Relaxed surfaces of MgBeFe2Ir4 (I41/amd)

Miller indices refer to the conventional cell with roughly a = 5.9 Å, c = 11.9 Å. A slab's termination, or an adsorbate's site, needn't be the most stable one. Unless it was free, the lattice is the bulk crystal's, which may come from another functional.

A (110) slab (6 Be, 12 Fe, 24 Ir and 6 Mg atoms, net moment 50.7 μB), relaxed in r2SCAN:
48
Lattice="7.2533 0 0 -2.366 6.8566 0 0 0 24.993" pbc="T T F"
Mg 3.627 0 6.795
Fe 1.257 1.658 7.228
Fe 3.63 5.198 7.228
Ir 6.062 0.983 7.266
Ir -1.175 5.874 7.266
Ir 3.644 2.649 7.406
Be -1.183 3.428 7.381
Ir 1.243 4.208 7.406
Mg 0 0 9.344
Fe 4.916 1.669 9.339
Ir 0.087 2.626 9.307
Ir 4.8 4.231 9.307
Fe -0.029 5.187 9.339
Ir 2.487 0.904 9.36
Be 2.444 3.428 9.368
Ir 2.4 5.953 9.36
Be 3.627 0 11.422
Fe 1.175 1.747 11.434
Ir 3.606 2.501 11.38
Ir 1.282 4.355 11.38
Fe 3.712 5.11 11.434
Ir 6.009 0.797 11.52
Mg -1.183 3.428 11.455
Ir -1.122 6.059 11.52
Ir 2.382 0.797 13.473
Mg 2.444 3.428 13.538
Ir 2.505 6.059 13.473
Be 0 0 13.571
Fe 4.802 1.747 13.559
Ir -0.021 2.501 13.613
Ir 4.908 4.355 13.613
Fe 0.085 5.11 13.559
Mg 3.627 0 15.649
Ir 6.114 0.904 15.633
Be -1.183 3.428 15.625
Ir -1.226 5.953 15.633
Fe 1.29 1.669 15.654
Ir 3.714 2.626 15.686
Ir 1.174 4.231 15.686
Fe 3.598 5.187 15.654
Ir 0.018 2.649 17.587
Be 2.444 3.428 17.612
Ir 4.87 4.208 17.587
Ir 2.435 0.983 17.727
Ir 2.452 5.874 17.727
Fe 4.884 1.658 17.765
Fe 0.004 5.198 17.765
Mg 0 0 18.198

A (102) slab (10 Be, 20 Fe, 40 Ir and 10 Mg atoms, net moment 83 μB), relaxed in r2SCAN:
80
Lattice="5.954 0 0 0 16.7733 0 0 0 22.8535" pbc="T T F"
Mg 0 16.717 6.741
Mg 0 12.601 6.791
Fe 2.977 12.458 7.112
Fe 2.977 0.166 7.198
Fe 2.977 8.269 7.24
Ir 1.41 2.257 7.252
Ir 4.544 2.257 7.252
Fe 2.977 4.281 7.328
Ir 1.34 6.296 7.383
Ir 4.614 6.296 7.383
Ir 1.518 10.361 7.398
Ir 4.436 10.361 7.398
Ir 1.691 14.688 7.357
Ir 4.263 14.688 7.357
Be 0 4.226 7.468
Be 0 8.418 7.467
Ir 1.562 12.538 9.219
Ir 4.392 12.538 9.219
Fe 0 14.589 9.16
Fe 0 2.04 9.28
Mg 2.977 2.082 9.319
Be 2.977 10.457 9.327
Be 2.977 14.643 9.342
Ir 1.448 16.703 9.285
Ir 4.506 16.703 9.285
Ir 1.412 4.19 9.448
Ir 4.542 4.19 9.448
Mg 2.977 6.265 9.424
Ir 1.521 8.423 9.369
Ir 4.433 8.423 9.369
Fe 0 10.486 9.371
Fe 0 6.326 9.489
Ir 1.484 14.73 11.247
Ir 4.47 14.73 11.247
Fe 2.977 0.032 11.345
Mg 0 12.548 11.34
Fe 2.977 12.607 11.341
Be 0 16.753 11.349
Ir 1.389 2.063 11.427
Ir 4.565 2.063 11.427
Ir 1.594 10.45 11.427
Ir 4.36 10.45 11.427
Be 0 4.147 11.504
Fe 2.977 4.095 11.509
Fe 2.977 8.292 11.512
Mg 0 8.352 11.513
Ir 1.484 6.17 11.607
Ir 4.47 6.17 11.607
Fe 0 14.573 13.365
Mg 2.977 14.634 13.43
Ir 1.412 16.71 13.406
Ir 4.542 16.71 13.406
Mg 2.977 2.044 13.534
Be 2.977 6.256 13.511
Fe 0 10.413 13.483
Be 2.977 10.442 13.526
Ir 1.521 12.477 13.484
Ir 4.433 12.477 13.484
Fe 0 2.086 13.574
Ir 1.448 4.197 13.569
Ir 4.506 4.197 13.569
Ir 1.562 8.361 13.635
Ir 4.392 8.361 13.635
Fe 0 6.31 13.694
Be 0 12.482 15.387
Be 0 16.673 15.386
Ir 1.691 6.212 15.496
Ir 4.263 6.212 15.496
Ir 1.518 10.538 15.456
Ir 4.436 10.538 15.456
Ir 1.34 14.604 15.47
Ir 4.614 14.604 15.47
Fe 2.977 16.619 15.525
Ir 1.41 1.869 15.602
Ir 4.544 1.869 15.602
Fe 2.977 12.63 15.614
Fe 2.977 3.96 15.656
Fe 2.977 8.441 15.742
Mg 0 4.183 16.112
Mg 0 8.298 16.062

A (101) slab (8 Be, 16 Fe, 32 Ir and 8 Mg atoms, net moment 65.5 μB), relaxed in r2SCAN:
64
Lattice="7.2533 0 0 -2.366 10.8588 0 0 0 24.9536" pbc="T T F"
Mg 3.697 1.579 7.524
Mg -1.229 7.119 7.597
Ir 1.516 7.744 7.587
Ir 2.579 9.979 7.575
Fe 4.652 4.416 7.844
Fe -0.06 9.852 7.838
Ir 3.537 6.46 8.612
Ir 4.867 9.38 8.613
Ir 1.241 1.153 8.658
Ir 2.407 3.72 8.659
Fe 6.06 0.745 9.059
Fe 1.092 5.831 9.086
Be 0.011 3.259 9.304
Be 2.469 8.673 9.457
Ir 4.874 2.814 9.728
Ir 5.98 5.356 9.738
Ir 0.027 8.21 9.786
Ir 1.252 10.81 9.785
Fe 2.481 2.149 10.547
Be 3.592 4.896 10.493
Fe 4.883 7.594 10.454
Be -1.127 10.327 10.478
Ir 0.029 1.62 11.107
Ir 1.228 4.33 11.121
Ir 2.448 6.992 11.106
Ir 3.741 9.821 11.086
Mg 4.806 1.132 11.778
Fe 6.062 3.793 11.79
Mg -0.037 6.518 11.811
Fe 1.297 9.217 11.774
Ir -1.143 8.795 12.45
Ir 2.358 0.451 12.451
Ir 3.635 3.381 12.503
Ir 4.77 5.896 12.504
Mg 3.664 8.173 13.143
Fe 7.184 0.039 13.164
Mg 1.186 2.7 13.175
Fe 2.33 5.474 13.18
Ir 5.964 2.212 13.847
Ir 1.178 7.699 13.848
Ir 2.399 10.361 13.832
Ir -0.114 4.869 13.867
Fe 3.512 1.683 14.406
Be 4.754 4.364 14.476
Fe -1.256 7.096 14.499
Be 0.034 9.795 14.461
Ir 1.119 1.018 15.225
Ir 2.374 3.881 15.169
Ir 3.6 6.481 15.168
Ir 4.9 9.335 15.216
Be 1.158 6.018 15.497
Be 5.981 0.573 15.65
Fe -0.068 3.087 15.894
Fe 2.535 8.86 15.868
Ir 3.585 0.112 16.295
Ir 4.752 2.68 16.296
Ir 6.013 5.311 16.34
Ir 0.09 8.231 16.342
Fe 3.686 4.839 17.115
Fe -1.026 10.275 17.11
Mg 2.295 2.253 17.43
Ir 1.048 4.712 17.378
Ir 2.111 6.947 17.366
Mg 4.855 7.572 17.356

A (103) slab (8 Be, 16 Fe, 32 Ir and 8 Mg atoms, net moment 66.3 μB), relaxed in r2SCAN with the first 24 atoms held:
64
Lattice="5.954 0 0 -2.977 10.7074 0 0 0 26.9892" pbc="T T F"
Ir 1.593 4.46 11.208
Ir 4.361 4.46 11.208
Mg 0 6.516 11.618
Fe 2.977 6.561 11.685
Ir -1.488 8.659 11.971
Ir 1.488 8.659 11.971
Be 0 10.628 12.439
Fe 2.977 10.673 12.506
Ir 1.593 1.977 12.85
Ir 4.361 1.977 12.85
Fe 0 3.989 13.193
Be 2.977 4.033 13.261
Ir -1.488 6.002 13.729
Ir 1.488 6.002 13.729
Fe 0 8.101 14.015
Mg 2.977 8.145 14.082
Ir -1.384 10.201 14.492
Ir 1.384 10.201 14.492
Mg 0 1.55 14.903
Fe 2.977 1.594 14.97
Ir 1.488 3.693 15.256
Ir 4.465 3.693 15.256
Be 0 5.662 15.724
Fe 2.977 5.707 15.791
Mg 0 7.396 7.216
Ir 1.675 5.17 7.417
Ir 4.279 5.17 7.417
Fe 2.977 7.339 7.456
Mg 2.977 0.746 7.879
Ir -1.687 9.37 8.137
Ir 1.687 9.37 8.137
Fe 0 0.894 8.388
Ir 1.561 2.909 8.711
Ir 4.393 2.909 8.711
Fe 0 4.893 9.212
Be 2.977 4.918 9.318
Ir -1.565 6.927 9.554
Ir 1.565 6.927 9.554
Fe 0 8.943 9.905
Be 2.977 8.969 10.091
Ir 1.521 0.274 10.408
Ir 4.433 0.274 10.408
Fe 2.977 2.335 10.704
Mg 0 2.397 10.774
Ir -1.402 7.676 16.2
Ir 1.402 7.676 16.2
Fe 2.977 9.715 16.5
Be 0 9.753 16.5
Ir 1.504 1.038 16.97
Ir 4.45 1.038 16.97
Fe 0 3.153 17.258
Mg 2.977 3.17 17.346
Ir -1.442 5.27 17.833
Ir 1.442 5.27 17.833
Fe 0 7.31 18.314
Ir -1.4 9.46 18.438
Ir 1.4 9.46 18.438
Mg 2.977 7.324 18.605
Be 0 0.577 18.845
Fe 2.977 0.743 19.094
Ir 1.331 2.653 19.325
Ir 4.623 2.653 19.325
Be 0 4.561 19.456
Fe 2.977 4.5 19.731

A (001) slab (8 Be, 16 Fe, 32 Ir and 8 Mg atoms, net moment 68.7 μB), relaxed in r2SCAN with the first 24 atoms held:
64
Lattice="8.4202 0 0 0 8.4202 0 0 0 26.1329" pbc="T T F"
Ir 2.031 0.074 11.67
Ir 0.074 2.031 11.67
Ir 4.136 2.179 11.67
Ir 2.179 4.136 11.67
Ir 6.241 4.284 11.67
Ir 4.284 6.241 11.67
Ir 8.346 6.389 11.67
Ir 6.389 8.346 11.67
Fe 4.21 0 13.066
Be 2.105 2.105 13.147
Mg 6.315 2.105 13.147
Fe 0 4.21 13.066
Mg 2.105 6.315 13.147
Be 6.315 6.315 13.147
Fe 0 0 13.227
Fe 4.21 4.21 13.227
Ir 2.179 0.074 14.623
Ir 4.136 2.031 14.623
Ir 0.074 2.179 14.623
Ir 2.031 4.136 14.623
Ir 6.389 4.284 14.623
Ir 8.346 6.241 14.623
Ir 4.284 6.389 14.623
Ir 6.241 8.346 14.623
Mg 2.188 2.188 7.064
Mg 6.233 6.233 7.064
Fe 0 0 7.235
Fe 4.21 0 7.423
Fe 0 4.21 7.423
Be 6.303 2.117 7.687
Be 2.117 6.303 7.687
Ir 6.388 0.015 8.645
Ir 8.405 2.032 8.645
Ir 0.015 6.388 8.645
Ir 2.032 8.405 8.645
Ir 4.254 2.198 8.699
Ir 6.222 4.166 8.699
Ir 2.198 4.254 8.699
Ir 4.166 6.222 8.699
Fe 2.112 2.112 10.124
Fe 6.308 6.308 10.124
Be 0 0 10.211
Mg 4.21 0 10.188
Mg 0 4.21 10.188
Be 4.21 4.21 10.175
Fe 6.324 2.096 10.253
Fe 2.096 6.324 10.253
Be 4.21 0 15.938
Be 0 4.21 15.938
Fe 6.318 2.102 16.086
Mg 4.21 4.21 16.089
Fe 2.102 6.318 16.086
Fe 2.102 2.102 16.198
Fe 6.318 6.318 16.198
Mg 0 0 16.358
Ir 5.983 0.02 17.429
Ir 8.401 2.437 17.429
Ir 0.02 5.983 17.429
Ir 2.437 8.401 17.429
Ir 4.229 1.966 17.522
Ir 1.966 4.229 17.522
Ir 6.454 4.191 17.522
Ir 4.191 6.454 17.522
Fe 4.21 4.21 18.683

A (211) slab (8 Be, 16 Fe, 32 Ir and 8 Mg atoms, net moment 67.8 μB), relaxed in r2SCAN:
64
Lattice="7.2533 0 0 -0.0777 11.1133 0 0 0 24.5279" pbc="T T F"
Ir 2.837 0.697 7.512
Fe 3.578 7.241 7.519
Be 7.156 1.662 7.786
Mg 6.042 8.72 7.769
Ir 4.832 2.174 7.967
Fe 2.444 3.245 8.058
Ir 1.341 7.94 8.137
Ir 0.053 3.868 8.384
Mg 4.842 4.803 8.356
Ir 3.524 9.551 8.443
Fe 1.014 10.328 8.653
Ir 6.01 0.012 8.941
Ir 2.341 5.601 8.945
Fe 7.104 6.28 9.25
Be 3.683 0.793 9.585
Ir 1.331 1.554 9.608
Ir 4.756 7.157 9.696
Fe 6.13 2.417 10.048
Be 2.401 7.951 10.125
Ir 3.687 3.15 10.345
Ir 7.157 8.647 10.321
Fe 4.809 9.549 10.605
Mg 1.193 3.975 10.689
Ir 2.37 10.282 10.905
Ir 5.937 4.805 11.028
Fe 3.528 5.538 11.256
Mg 7.175 11.112 11.259
Ir 4.815 0.861 11.627
Ir 1.069 6.431 11.561
Be 5.972 7.143 11.949
Fe 2.404 1.566 11.952
Ir 3.594 7.925 12.168
Ir 7.208 2.391 12.36
Be 4.83 3.173 12.579
Fe 1.145 8.75 12.576
Ir 5.987 9.455 12.901
Ir 2.48 3.885 12.967
Fe 0.021 4.778 13.272
Mg 3.55 10.317 13.268
Ir 4.865 5.511 13.5
Ir 1.179 0.034 13.623
Mg 2.356 6.341 13.839
Fe 5.993 0.767 13.923
Ir 3.646 1.669 14.207
Ir 7.115 7.166 14.183
Be 1.148 2.365 14.403
Fe 4.673 7.899 14.48
Ir 6.046 3.159 14.832
Ir 2.218 8.762 14.92
Be 7.119 9.523 14.943
Fe 3.698 4.036 15.278
Ir 1.208 4.715 15.583
Ir 4.792 10.303 15.587
Fe 2.457 11.101 15.875
Ir 0.025 0.765 16.085
Ir 3.496 6.448 16.144
Mg 5.96 5.513 16.172
Ir 2.208 2.376 16.391
Fe 1.105 7.07 16.47
Ir 5.971 8.142 16.561
Be 3.646 8.654 16.742
Mg 4.761 1.596 16.759
Fe 7.225 3.074 17.009
Ir 0.712 9.619 17.016

A (105) slab (10 Be, 20 Fe, 40 Ir and 10 Mg atoms, net moment 85.4 μB), relaxed in r2SCAN with the first 28 atoms held:
80
Lattice="5.954 0 0 -2.977 16.014 0 0 0 25.0255" pbc="T T F"
Ir 1.488 6.382 10.69
Ir 4.465 6.382 10.69
Fe 0 1.56 10.928
Be 2.977 1.59 11.003
Ir -1.384 12.909 11.278
Ir 1.384 12.909 11.278
Be 0 8.213 11.552
Fe 2.977 8.243 11.627
Ir 1.488 3.421 11.865
Ir 4.465 3.421 11.865
Mg 2.977 14.837 12.101
Fe 0 14.866 12.176
Ir -1.384 10.141 12.376
Ir 1.384 10.141 12.376
Fe 0 5.417 12.575
Mg 2.977 5.446 12.65
Ir 1.488 0.848 12.886
Ir 4.465 0.848 12.886
Fe 2.977 12.04 13.124
Be 0 12.07 13.199
Ir 1.384 7.374 13.474
Ir 4.57 7.374 13.474
Be 0 2.679 13.748
Fe 2.977 2.709 13.823
Ir -1.488 13.901 14.061
Ir 1.488 13.901 14.061
Mg 2.977 9.303 14.297
Fe 0 9.332 14.372
Fe 0 3.481 7.301
Mg 0 9.891 7.522
Be 2.977 3.395 7.563
Ir -1.272 14.335 7.715
Ir 1.272 14.335 7.715
Mg 0 0.418 7.867
Fe 2.977 10.008 7.874
Ir 1.632 5.216 8.077
Ir 4.322 5.216 8.077
Fe 2.977 0.514 8.159
Ir -1.452 11.884 8.529
Ir 1.452 11.884 8.529
Fe 0 7.072 8.684
Be 2.977 7.149 8.905
Ir 1.528 2.367 9.009
Ir 4.426 2.367 9.009
Fe 2.977 13.761 9.421
Ir -1.472 8.943 9.583
Ir 1.472 8.943 9.583
Be 0 13.768 9.552
Mg 0 4.351 9.926
Fe 2.977 4.334 9.999
Ir -1.408 15.715 10.137
Ir 1.408 15.715 10.137
Fe 0 10.923 10.347
Mg 2.977 10.965 10.459
Ir 1.41 4.57 14.614
Ir 4.544 4.57 14.614
Fe 2.977 15.931 14.797
Mg 0 15.917 14.855
Ir -1.456 11.291 15.108
Ir 1.456 11.291 15.108
Be 0 6.52 15.205
Fe 2.977 6.538 15.334
Ir 1.442 1.885 15.74
Ir 4.512 1.885 15.74
Be 2.977 13.112 15.748
Fe 0 13.181 15.988
Ir -1.428 8.414 16.227
Ir 1.428 8.414 16.227
Fe 0 3.769 16.593
Ir -1.614 15.034 16.771
Ir 1.614 15.034 16.771
Mg 2.977 3.839 16.869
Fe 2.977 10.305 16.948
Ir 1.283 5.942 17.03
Ir 4.671 5.942 17.03
Be 0 0.836 17.186
Mg 0 10.391 17.444
Fe 2.977 0.792 17.451
Ir -1.713 12.511 17.584
Ir 1.713 12.511 17.584

A (114) slab (10 Be, 20 Fe, 40 Ir and 10 Mg atoms, net moment 85.2 μB), relaxed in r2SCAN:
80
Lattice="8.4202 0 0 4.2101 10.2852 0 0 0 25.3313" pbc="T T F"
Mg 6.382 10.269 7.054
Fe 6.371 4.995 7.163
Ir 1.188 2.77 7.347
Fe 10.499 5.208 7.301
Ir 10.581 7.786 7.33
Ir 6.789 2.484 7.456
Ir 6.315 7.49 7.628
Be 10.525 10.265 7.582
Mg 4.107 3.254 7.904
Ir 4.28 5.935 8.32
Fe 8.478 8.541 8.327
Ir 8.386 0.709 8.421
Ir 8.359 5.937 8.396
Fe 4.206 8.552 8.455
Ir 4.317 0.718 8.599
Be 8.284 3.591 8.831
Fe 2.099 1.663 9.453
Ir 2.052 4.19 9.626
Ir 6.273 4.319 9.575
Ir 6.41 9.375 9.649
Fe 6.352 1.702 9.729
Mg 10.534 6.792 9.666
Ir 10.479 9.401 9.749
Be 6.29 6.822 9.797
Ir 4.142 2.521 10.772
Fe 4.177 5.063 10.772
Ir 8.356 7.73 10.818
Ir 8.534 2.56 10.907
Fe 8.39 5.137 10.879
Ir 4.249 7.614 10.92
Mg 4.245 10.217 10.907
Be 8.422 10.24 10.883
Ir 2.202 0.905 11.963
Ir 6.227 5.999 12.032
Ir 6.273 0.725 12.129
Be 2.15 3.39 12.051
Mg 6.312 3.367 12.051
Ir 10.577 5.858 12.107
Fe 10.514 8.426 12.103
Fe 6.307 8.586 12.059
Fe 4.221 1.722 13.228
Ir 4.159 4.29 13.224
Ir 8.462 9.423 13.202
Fe 8.428 1.562 13.272
Ir 8.508 4.149 13.3
Be 4.166 6.758 13.281
Mg 8.423 6.781 13.28
Ir 4.113 9.243 13.369
Ir 2.066 2.534 14.412
Ir 6.202 7.588 14.425
Mg 6.28 10.216 14.425
Be 10.523 10.193 14.449
Ir 6.379 2.418 14.513
Fe 6.345 5.011 14.452
Fe 2.138 5.086 14.56
Ir 10.593 7.627 14.56
Be 8.445 3.327 15.535
Ir 4.256 0.747 15.582
Fe 8.383 8.446 15.602
Ir 8.325 0.773 15.682
Mg 4.202 3.356 15.665
Ir 4.263 5.958 15.705
Ir 8.463 5.829 15.756
Fe 4.216 8.485 15.879
Be 6.452 6.557 16.501
Ir 10.418 9.43 16.732
Fe 2.109 1.597 16.876
Ir 6.377 4.211 16.936
Ir 6.349 9.439 16.91
Fe 6.257 1.607 17.004
Ir 2.035 4.213 17.011
Mg 10.628 6.894 17.428
Ir 8.42 2.658 17.704
Be 8.421 10.168 17.75
Ir 7.947 7.664 17.876
Ir 4.155 2.362 18.001
Fe 4.236 4.94 18.03
Ir 5.127 7.378 17.984
Fe 8.364 5.153 18.168
Mg 12.564 10.164 18.278

A (111) slab (12 Be, 24 Fe, 48 Ir and 12 Mg atoms, net moment 101.4 μB), relaxed in r2SCAN:
96
Lattice="8.4202 0 0 -4.2101 12.5407 0 0 0 26.0781" pbc="T T F"
Mg -0.243 6.971 7.36
Ir 2.177 5.656 7.504
Fe 2.064 0.828 7.631
Ir 0.008 12.06 7.591
Fe 6.424 0.872 7.671
Be 4.299 7.034 7.953
Mg 6.304 3.719 8.056
Ir 2.171 8.215 8.083
Ir 0.116 2.274 8.173
Ir 4.191 2.045 8.27
Ir -2.176 8.467 8.423
Fe 0.079 9.621 8.443
Fe 4.119 9.79 8.572
Be 2.191 3.44 8.708
Ir 4.136 4.857 8.989
Ir -1.994 11.09 8.991
Ir 2.01 11.173 8.984
Ir 0.113 4.879 9.071
Fe 6.298 6.15 9.422
Mg -4.188 12.488 9.389
Be 4.214 0.091 9.746
Fe 2.103 6.361 9.775
Ir 2.152 1.418 10.06
Ir 6.288 1.422 10.112
Ir -0.103 7.62 10.089
Ir 4.314 7.709 10.134
Fe 0 2.748 10.565
Fe 4.22 2.868 10.603
Mg 2.085 9.043 10.553
Be -2.096 9.093 10.655
Ir -0.082 10.459 10.94
Ir 6.39 4.141 11.021
Ir 2.033 4.18 11.086
Ir 4.269 10.422 11.082
Be -0.014 5.545 11.461
Fe 2.11 11.789 11.508
Fe -2.12 11.881 11.512
Mg 4.221 5.545 11.569
Ir -2.029 6.965 11.937
Ir 4.289 0.733 12.011
Ir -0.075 0.652 12.076
Ir 2.061 6.945 12.198
Fe -0.005 8.417 12.506
Mg 2.091 2.06 12.603
Be 6.326 2.077 12.562
Fe 4.22 8.3 12.604
Ir -0.084 3.49 12.988
Ir -2.172 9.772 12.959
Ir 4.277 3.43 13.119
Ir 2.189 9.713 13.09
Fe 6.305 4.902 13.474
Mg 0.014 11.142 13.475
Be 4.199 11.125 13.516
Fe 2.11 4.785 13.572
Ir 0.044 6.258 13.88
Ir 6.39 0.01 14.003
Ir 4.134 6.238 14.141
Ir -2.184 12.469 14.067
Mg -2.116 7.657 14.51
Fe 4.225 1.322 14.566
Fe -0.005 1.413 14.57
Be 2.119 7.658 14.617
Ir 6.256 2.78 14.996
Ir 0.072 9.022 14.993
Ir 2.187 2.744 15.138
Ir 4.136 9.061 15.057
Be 4.201 4.109 15.423
Mg 0.02 4.159 15.525
Fe -2.115 10.334 15.475
Fe 2.105 10.454 15.513
Ir 6.212 5.493 15.944
Ir 2.208 5.582 15.989
Ir -0.047 11.785 16.018
Ir 4.238 11.781 15.966
Be 2.101 0.571 16.332
Fe 0.002 6.842 16.303
Mg 6.293 0.715 16.689
Fe 4.228 7.052 16.656
Ir 1.992 8.323 17.007
Ir 0.095 2.029 17.094
Ir 4.099 2.113 17.087
Ir -2.031 8.345 17.089
Be -0.086 9.762 17.37
Fe 6.407 3.413 17.507
Fe 2.026 3.581 17.635
Ir 4.281 4.736 17.655
Ir -2.086 11.157 17.808
Ir 1.989 10.929 17.905
Ir -0.066 4.987 17.996
Mg 4.221 9.484 18.022
Be 6.226 6.169 18.125
Fe 4.101 12.331 18.407
Fe 0.041 12.375 18.448
Ir 2.097 1.142 18.487
Ir -0.072 7.546 18.574
Mg 2.348 6.231 18.718
